Relaxed surfaces of Nb3Ir2B4 (Immm)

Miller indices refer to the conventional cell with roughly a = 3.4 Å, b = 19.4 Å, c = 3.1 Å. A slab's termination, or an adsorbate's site, needn't be the most stable one. Unless it was free, the lattice is the bulk crystal's, which may come from another functional.

A (010) slab with O added as an adsorbate (B16Ir8Nb12O), relaxed in RPBE with the first 20 atoms held:
37
Lattice="0 7.0356 0 -6.1648 -3.5178 0 0 0 22.9272" pbc="T T F"
Ir -3.082 0 6.224
Ir 0 0 6.224
Ir -3.082 3.518 6.224
Ir 0 3.518 6.224
Nb -4.624 -1.759 7.594
Nb -4.624 1.759 7.594
Nb -1.541 1.759 7.594
Nb -1.541 5.277 7.594
B -3.082 0 8.415
B 0 0 8.415
B -3.082 3.518 8.415
B 0 3.518 8.415
B -4.624 0 9.312
B -1.541 0 9.312
B -4.624 3.518 9.312
B -1.541 3.518 9.312
Nb -3.082 -1.759 10.214
Nb -3.082 1.759 10.214
Nb 0 1.759 10.214
Nb 0 5.277 10.214
B -4.624 -0.021 11.125
B -1.546 -0.003 11.099
B -4.624 3.538 11.141
B -1.537 3.515 11.099
B -6.145 -0.014 12.01
B -3.103 -0.014 12.01
B -3.072 3.51 12.013
B -0.011 7.028 12.013
Nb -4.624 1.761 12.788
Nb -1.573 1.758 12.806
Nb -1.509 5.276 12.806
Nb -4.624 -1.838 12.99
Ir -3.047 0.015 14.182
Ir -0.036 3.532 14.182
Ir -0.296 0.038 14.26
Ir -2.787 3.556 14.26
O -4.624 4.247 14.874

A (010) slab with O added as an adsorbate (B16Ir8Nb12O), relaxed in RPBE with the first 20 atoms held:
37
Lattice="0 7.0356 0 -6.1648 -3.5178 0 0 0 22.9272" pbc="T T F"
Ir -3.082 0 6.224
Ir 0 0 6.224
Ir -3.082 3.518 6.224
Ir 0 3.518 6.224
Nb -4.624 -1.759 7.594
Nb -4.624 1.759 7.594
Nb -1.541 1.759 7.594
Nb -1.541 5.277 7.594
B -3.082 0 8.415
B 0 0 8.415
B -3.082 3.518 8.415
B 0 3.518 8.415
B -4.624 0 9.312
B -1.541 0 9.312
B -4.624 3.518 9.312
B -1.541 3.518 9.312
Nb -3.082 -1.759 10.214
Nb -3.082 1.759 10.214
Nb 0 1.759 10.214
Nb 0 5.277 10.214
B -4.629 0 11.118
B -1.552 0 11.107
B -4.613 3.518 11.107
B -1.536 3.518 11.118
B -3.115 0 12.015
B 0 0 12
B -3.05 3.518 12.015
B 0 3.518 12.015
Nb -4.643 -1.835 12.832
Nb -1.522 1.682 12.832
Nb -4.643 1.835 12.832
Nb -1.522 5.353 12.832
Ir -3.217 0 14.194
Ir -2.947 3.518 14.194
Ir 0 3.518 14.16
Ir 0 0 14.387
O 0 0 16.139

A (010) slab with O added as an adsorbate (B16Ir8Nb12O), relaxed in RPBE with the first 20 atoms held:
37
Lattice="0 7.0356 0 -6.1648 -3.5178 0 0 0 22.9272" pbc="T T F"
Ir -3.082 0 6.224
Ir 0 0 6.224
Ir -3.082 3.518 6.224
Ir 0 3.518 6.224
Nb -4.624 -1.759 7.594
Nb -4.624 1.759 7.594
Nb -1.541 1.759 7.594
Nb -1.541 5.277 7.594
B -3.082 0 8.415
B 0 0 8.415
B -3.082 3.518 8.415
B 0 3.518 8.415
B -4.624 0 9.312
B -1.541 0 9.312
B -4.624 3.518 9.312
B -1.541 3.518 9.312
Nb -3.082 -1.759 10.214
Nb -3.082 1.759 10.214
Nb 0 1.759 10.214
Nb 0 5.277 10.214
B -4.624 0 11.094
B -1.536 0 11.12
B -4.624 3.518 11.126
B -1.546 3.518 11.12
B -3.074 0 12
B -0.006 0 12.039
B -3.076 3.518 12.039
B -0.008 3.518 12
Nb -4.624 -1.719 12.77
Nb -4.624 1.719 12.77
Nb -1.541 1.759 12.874
Nb -1.541 5.277 12.874
Ir -6.162 0 14.205
Ir -3.086 0 14.205
Ir -5.985 3.518 14.284
Ir -3.262 3.518 14.284
O -4.624 3.518 15.743

A (010) slab with CO added as an adsorbate (B16CIr8Nb12O), relaxed in RPBE with the first 20 atoms held:
38
Lattice="0 7.0356 0 -6.1648 -3.5178 0 0 0 22.9272" pbc="T T F"
Ir -3.082 0 6.224
Ir 0 0 6.224
Ir -3.082 3.518 6.224
Ir 0 3.518 6.224
Nb -4.624 -1.759 7.594
Nb -4.624 1.759 7.594
Nb -1.541 1.759 7.594
Nb -1.541 5.277 7.594
B -3.082 0 8.415
B 0 0 8.415
B -3.082 3.518 8.415
B 0 3.518 8.415
B -4.624 0 9.312
B -1.541 0 9.312
B -4.624 3.518 9.312
B -1.541 3.518 9.312
Nb -3.082 -1.759 10.214
Nb -3.082 1.759 10.214
Nb 0 1.759 10.214
Nb 0 5.277 10.214
B -4.623 0 11.113
B -1.542 0 11.113
B -4.626 3.518 11.117
B -1.539 3.518 11.117
B -6.158 0 12.018
B -3.083 0 12.01
B -0.007 0 12.018
B -3.083 3.518 12.012
Nb -4.626 -1.764 12.828
Nb -4.626 1.764 12.828
Nb -1.54 1.764 12.827
Nb -1.541 5.272 12.827
Ir -6.161 0 14.21
Ir -3.083 0 14.186
Ir -0.007 0 14.209
Ir -3.082 3.518 14.362
C -3.079 3.513 16.25
O -3.077 3.51 17.413

A (010) slab with CO added as an adsorbate (B16CIr8Nb12O), relaxed in RPBE with the first 20 atoms held:
38
Lattice="0 7.0356 0 -6.1648 -3.5178 0 0 0 22.9272" pbc="T T F"
Ir -3.082 0 6.224
Ir 0 0 6.224
Ir -3.082 3.518 6.224
Ir 0 3.518 6.224
Nb -4.624 -1.759 7.594
Nb -4.624 1.759 7.594
Nb -1.541 1.759 7.594
Nb -1.541 5.277 7.594
B -3.082 0 8.415
B 0 0 8.415
B -3.082 3.518 8.415
B 0 3.518 8.415
B -4.624 0 9.312
B -1.541 0 9.312
B -4.624 3.518 9.312
B -1.541 3.518 9.312
Nb -3.082 -1.759 10.214
Nb -3.082 1.759 10.214
Nb 0 1.759 10.214
Nb 0 5.277 10.214
B -4.624 0 11.111
B -1.545 0 11.12
B -4.624 3.518 11.116
B -1.538 3.518 11.12
B -6.164 0 12.016
B -3.083 0 12.016
B -0.013 0 12.003
B -3.069 3.518 12.003
Nb -4.624 -1.778 12.805
Nb -4.624 1.778 12.805
Nb -1.541 1.759 12.859
Nb -1.541 5.277 12.859
Ir -6.137 0 14.195
Ir -3.11 0 14.195
Ir -6.007 3.518 14.335
Ir -3.24 3.518 14.335
C -4.624 3.52 15.907
O -4.624 3.52 17.09
